Relaxed crystal structures

Sc2ZnAl3 (Fmmm), relaxed in r2SCAN:
{"group": "Fmmm", "cell": {"a": 6.415, "b": 8.808, "c": 15.257}, "sites": [["Sc", "8f", 0.25, 0.25, 0.25], ["Sc", "8g", 0.2497, 0, 0], ["Zn", "8i", 0, 0, 0.3331], ["Al", "8i", 0, 0, 0.1689], ["Al", "16m", 0, 0.2467, 0.4154]]}

Ta2Os3IrAl2 (Pn-3m), relaxed in r2SCAN:
{"group": "Pn-3m", "origin": 2, "cell": {"a": 6.199}, "sites": [["Ir", "2a", 0.25, 0.25, 0.25], ["Al", "4b", 0, 0, 0], ["Ta", "4c", 0.5, 0.5, 0.5], ["Os", "6d", 0.25, 0.75, 0.75]]}

TaWOs4Al2 (P4/mmm), relaxed in r2SCAN:
{"group": "P4/mmm", "cell": {"a": 4.348, "c": 6.161}, "sites": [["Ta", "1a", 0, 0, 0], ["W", "1d", 0.5, 0.5, 0.5], ["Al", "1c", 0.5, 0.5, 0], ["Al", "1b", 0, 0, 0.5], ["Os", "4i", 0, 0.5, 0.2529]]}

Os2TaAl (P4/mmm), relaxed in r2SCAN:
{"group": "P4/mmm", "cell": {"a": 4.369, "c": 9.304}, "sites": [["Ta", "2g", 0, 0, 0.1692], ["Al", "1b", 0, 0, 0.5], ["Al", "2h", 0.5, 0.5, 0.1636], ["Ta", "1d", 0.5, 0.5, 0.5], ["Os", "2f", 0, 0.5, 0], ["Os", "4i", 0, 0.5, 0.333]]}

Os2TaAl (P4/mmm), relaxed in r2SCAN:
{"group": "P4/mmm", "cell": {"a": 4.348, "c": 3.129}, "sites": [["Ta", "1a", 0, 0, 0], ["Al", "1c", 0.5, 0.5, 0], ["Os", "2e", 0, 0.5, 0.5]]}

Ta2ReOs3Al2 (Pn-3m), relaxed in r2SCAN:
{"group": "Pn-3m", "origin": 2, "cell": {"a": 6.204}, "sites": [["Re", "2a", 0.25, 0.25, 0.25], ["Al", "4b", 0, 0, 0], ["Ta", "4c", 0.5, 0.5, 0.5], ["Os", "6d", 0.25, 0.75, 0.75]]}

Ta5Re2Os8Al5 (I4/m), relaxed in r2SCAN:
{"group": "I4/m", "cell": {"a": 9.83, "c": 6.172}, "sites": [["Ta", "2a", 0, 0, 0], ["Ta", "8h", 0.3999, 0.2002, 0], ["Al", "2b", 0, 0, 0.5], ["Al", "8h", 0.8997, 0.7006, 0], ["Re", "4d", 0, 0.5, 0.25], ["Os", "16i", 0.1996, 0.0995, 0.2499]]}

Os2TaAl (P-3m1), relaxed in r2SCAN:
{"group": "P-3m1", "cell": {"a": 4.374, "c": 21.477}, "sites": [["Os", "1a", 0, 0, 0], ["Os", "1b", 0, 0, 0.5], ["Os", "2d", "1/3", "2/3", 0.9167], ["Os", "2d", "1/3", "2/3", 0.167], ["Os", "2c", 0, 0, 0.2503], ["Os", "2d", "1/3", "2/3", 0.6667], ["Os", "2d", "1/3", "2/3", 0.4167], ["Ta", "2d", "1/3", "2/3", 0.0453], ["Ta", "2d", "1/3", "2/3", 0.7883], ["Ta", "2c", 0, 0, 0.3783], ["Al", "2c", 0, 0, 0.1282], ["Al", "2d", "1/3", "2/3", 0.2951], ["Al", "2d", "1/3", "2/3", 0.5391]]}

Ta9Os15Al8 (F-43m), relaxed in r2SCAN:
{"group": "F-43m", "cell": {"a": 12.422}, "sites": [["Ta", "4a", 0, 0, 0], ["Os", "4b", 0.5, 0.5, 0.5], ["Os", "4c", 0.25, 0.25, 0.25], ["Os", "4d", 0.75, 0.75, 0.75], ["Os", "24f", 0.2491, 0, 0], ["Os", "24g", -0.0003, 0.25, 0.25], ["Ta", "16e", 0.1269, 0.1269, 0.1269], ["Ta", "16e", 0.6246, 0.6246, 0.6246], ["Al", "16e", 0.3758, 0.3758, 0.3758], ["Al", "16e", 0.8726, 0.8726, 0.8726]]}

HfTaOs4Al2 (P4/mmm), relaxed in r2SCAN:
{"group": "P4/mmm", "cell": {"a": 4.402, "c": 6.241}, "sites": [["Ta", "1a", 0, 0, 0], ["Hf", "1d", 0.5, 0.5, 0.5], ["Al", "1c", 0.5, 0.5, 0], ["Al", "1b", 0, 0, 0.5], ["Os", "4i", 0, 0.5, 0.244]]}

Ta5Re2Os8Al5 (I4/mmm), relaxed in r2SCAN:
{"group": "I4/mmm", "cell": {"a": 4.383, "c": 31.051}, "sites": [["Ta", "2a", 0, 0, 0], ["Al", "4e", 0, 0, 0.0996], ["Ta", "4e", 0, 0, 0.1997], ["Al", "4e", 0, 0, 0.3008], ["Ta", "4e", 0, 0, 0.4002], ["Al", "2b", 0, 0, 0.5], ["Re", "4d", 0, 0.5, 0.25], ["Os", "8g", 0, 0.5, 0.0497], ["Os", "8g", 0, 0.5, 0.149]]}

Ta5Re2Os8Al5 (P4/mmm), relaxed in r2SCAN:
{"group": "P4/mmm", "cell": {"a": 4.399, "c": 15.362}, "sites": [["Re", "2f", 0, 0.5, 0], ["Ta", "2g", 0, 0, 0.1063], ["Ta", "2h", 0.5, 0.5, 0.1068], ["Os", "4i", 0, 0.5, 0.2059], ["Al", "2g", 0, 0, 0.3067], ["Al", "2h", 0.5, 0.5, 0.3087], ["Os", "4i", 0, 0.5, 0.3992], ["Ta", "1b", 0, 0, 0.5], ["Al", "1d", 0.5, 0.5, 0.5]]}
